Relaxed surfaces of ZrNb2C3 (Immm)

Miller indices refer to the conventional cell with roughly a = 3.2 Å, b = 4.6 Å, c = 9.7 Å. A slab's termination, or an adsorbate's site, needn't be the most stable one. Unless it was free, the lattice is the bulk crystal's, which may come from another functional.

A (010) slab with S added as an adsorbate (24 C, 16 Nb, 1 S and 8 Zr atoms), relaxed in r2SCAN with the first 24 atoms held:
49
Lattice="6.4348 0 0 0 9.6525 0 0 0 21.8335" pbc="T T F"
C 1.609 4.826 6.248
C 4.826 4.826 6.248
Zr 0 0 6.26
Zr 3.217 0 6.26
C 1.609 1.681 6.254
C 4.826 1.681 6.254
C 1.609 7.971 6.254
C 4.826 7.971 6.254
Nb 0 3.244 6.436
Nb 3.217 3.244 6.436
Nb 0 6.409 6.436
Nb 3.217 6.409 6.436
C 0 0 8.435
C 3.217 0 8.435
C 0 3.184 8.495
C 3.217 3.184 8.495
C 0 6.469 8.495
C 3.217 6.469 8.495
Nb 1.609 1.572 8.559
Nb 4.826 1.572 8.559
Zr 1.609 4.826 8.603
Zr 4.826 4.826 8.603
Nb 1.609 8.08 8.559
Nb 4.826 8.08 8.559
Zr 0 0.007 10.724
Zr 3.217 0.004 10.718
Nb 3.217 6.396 10.748
C 1.611 1.64 10.837
C 4.824 1.64 10.837
Nb 0 3.284 10.819
Nb 3.217 3.268 10.786
Nb 0 6.396 10.775
C 1.604 8.014 10.831
C 4.831 8.014 10.831
C 1.604 4.83 10.906
C 4.831 4.83 10.906
Nb 1.648 1.54 12.886
Nb 4.787 1.54 12.886
Nb 1.606 8.07 12.884
Nb 4.829 8.07 12.884
C 0 3.115 13.045
C 0 6.53 13.038
C 3.217 3.131 13.055
Zr 1.62 4.863 13.13
Zr 4.814 4.863 13.13
C 3.217 6.498 13.101
C 0 9.637 13.078
C 3.217 9.646 13.097
S 0 3.557 14.803

A (010) slab with S added as an adsorbate (24 C, 16 Nb, 1 S and 8 Zr atoms), relaxed in r2SCAN with the first 24 atoms held:
49
Lattice="6.4348 0 0 0 9.6525 0 0 0 21.8335" pbc="T T F"
C 1.609 4.826 6.248
C 4.826 4.826 6.248
Zr 0 0 6.26
Zr 3.217 0 6.26
C 1.609 1.681 6.254
C 4.826 1.681 6.254
C 1.609 7.971 6.254
C 4.826 7.971 6.254
Nb 0 3.244 6.436
Nb 3.217 3.244 6.436
Nb 0 6.409 6.436
Nb 3.217 6.409 6.436
C 0 0 8.435
C 3.217 0 8.435
C 0 3.184 8.495
C 3.217 3.184 8.495
C 0 6.469 8.495
C 3.217 6.469 8.495
Nb 1.609 1.572 8.559
Nb 4.826 1.572 8.559
Zr 1.609 4.826 8.603
Zr 4.826 4.826 8.603
Nb 1.609 8.08 8.559
Nb 4.826 8.08 8.559
Zr 3.211 0.001 10.73
Zr 0.019 0 10.768
C 1.61 1.648 10.839
C 4.828 1.647 10.823
Nb 0.017 3.249 10.774
Nb 3.208 3.244 10.751
Nb 0.017 6.404 10.774
Nb 3.208 6.409 10.751
C 1.61 8.006 10.839
C 4.828 8.006 10.823
C 1.608 4.827 10.895
C 4.838 4.827 10.89
Nb 1.643 1.612 12.946
Nb 4.777 1.626 12.869
Nb 1.643 8.043 12.946
Nb 4.777 8.028 12.869
C 3.246 0.001 13.056
C 6.398 0.001 13.069
C 3.207 3.144 13.1
C 6.426 3.152 13.076
Zr 1.603 4.827 13.078
Zr 4.828 4.827 13.059
C 3.207 6.51 13.1
C 6.426 6.502 13.076
S 0.562 -0.001 14.751

A (103) slab (12 C, 8 Nb and 4 Zr atoms), relaxed in r2SCAN:
24
Lattice="4.5557 0 0 -2.2778 6.8252 0 0 0 21.8868" pbc="T T F"
C 0 2.277 7.53
C 0 6.764 7.512
Zr 2.278 2.272 7.555
C 2.278 4.585 7.555
Nb 0 4.56 7.693
Nb 2.278 6.79 7.704
C 0 4.524 9.736
Nb 0 2.276 9.834
C 2.278 2.302 9.77
C 2.278 6.82 9.753
Zr 2.278 0.032 9.863
Nb 2.278 4.498 9.858
Nb 0 0.053 12.029
Zr 0 4.519 12.024
C 0 2.249 12.117
Nb 2.278 2.274 12.052
C 2.278 4.556 12.134
C 2.278 0.027 12.151
Nb 2.278 4.585 14.183
Nb 0 6.816 14.193
Zr 0 2.279 14.332
C 2.278 6.791 14.332
C 2.278 2.274 14.357
C 0 4.612 14.375

A (103) slab with H added as an adsorbate (24 C, 1 H, 16 Nb and 8 Zr atoms), relaxed in r2SCAN with the first 24 atoms held:
49
Lattice="2.2778 6.8252 0 -9.1114 0 0 0 0 21.8868" pbc="T T F"
Zr -6.834 2.272 6.305
C -4.556 2.277 6.28
Zr -2.278 2.272 6.305
C 0 2.277 6.28
C -6.834 4.585 6.305
C -2.278 4.585 6.305
C -4.556 6.764 6.262
C 0 6.764 6.262
Nb -4.556 4.56 6.443
Nb 0 4.56 6.443
Nb -6.834 6.79 6.454
Nb -2.278 6.79 6.454
C -6.834 2.302 8.52
C -2.278 2.302 8.52
C -4.556 4.524 8.486
C 0 4.524 8.486
C -6.834 6.82 8.503
C -2.278 6.82 8.503
Zr -6.834 0.032 8.613
Zr -2.278 0.032 8.613
Nb -4.556 2.276 8.584
Nb 0 2.276 8.584
Nb -6.834 4.498 8.608
Nb -2.278 4.498 8.608
Nb -4.556 0.053 10.768
Nb -0.001 0.051 10.767
Nb -6.821 2.271 10.792
Nb -2.288 2.261 10.797
Zr -4.554 4.519 10.763
Zr -0.001 4.517 10.786
C -6.831 0.027 10.891
C -2.278 0.021 10.897
C -4.556 2.247 10.862
C 0.001 2.25 10.867
C -6.827 4.558 10.888
C -2.283 4.553 10.889
Nb -6.827 0.007 12.935
Nb -2.284 0.042 12.931
Nb -6.759 4.584 12.919
Nb -2.35 4.579 12.922
Zr 0.008 2.244 13.056
C -6.827 2.263 13.115
Zr -4.561 2.263 13.073
C -2.282 2.258 13.126
C -4.556 4.602 13.132
C -6.823 6.795 13.085
C -2.286 6.791 13.086
C 0.002 4.604 13.221
H 0.001 4.368 14.317

A (103) slab with S added as an adsorbate (24 C, 16 Nb, 1 S and 8 Zr atoms), relaxed in r2SCAN with the first 24 atoms held:
49
Lattice="2.2778 6.8252 0 -9.1114 0 0 0 0 21.8868" pbc="T T F"
Zr -6.834 2.272 6.305
C -4.556 2.277 6.28
Zr -2.278 2.272 6.305
C 0 2.277 6.28
C -6.834 4.585 6.305
C -2.278 4.585 6.305
C -4.556 6.764 6.262
C 0 6.764 6.262
Nb -4.556 4.56 6.443
Nb 0 4.56 6.443
Nb -6.834 6.79 6.454
Nb -2.278 6.79 6.454
C -6.834 2.302 8.52
C -2.278 2.302 8.52
C -4.556 4.524 8.486
C 0 4.524 8.486
C -6.834 6.82 8.503
C -2.278 6.82 8.503
Zr -6.834 0.032 8.613
Zr -2.278 0.032 8.613
Nb -4.556 2.276 8.584
Nb 0 2.276 8.584
Nb -6.834 4.498 8.608
Nb -2.278 4.498 8.608
Nb -0.006 0.04 10.792
Nb -4.544 0.064 10.775
Nb -6.858 2.276 10.801
Nb -2.243 2.254 10.802
Zr -4.558 4.512 10.756
Zr 0.011 4.524 10.826
C -6.831 0.029 10.892
C -2.275 0.023 10.901
C -4.555 2.244 10.856
C 0.003 2.252 10.888
C -6.828 4.551 10.876
C -2.283 4.555 10.873
Nb -6.834 0.007 12.935
Nb -2.363 4.573 12.905
Nb -2.278 0.045 12.957
Nb -6.761 4.572 12.973
C -6.821 2.247 13.083
Zr -4.561 2.259 13.071
C -2.284 2.276 13.122
Zr 0.011 2.273 13.147
C -4.575 4.595 13.13
C -0.033 4.609 13.075
C -6.828 6.81 13.076
C -2.29 6.788 13.079
S 0.436 4.498 14.797
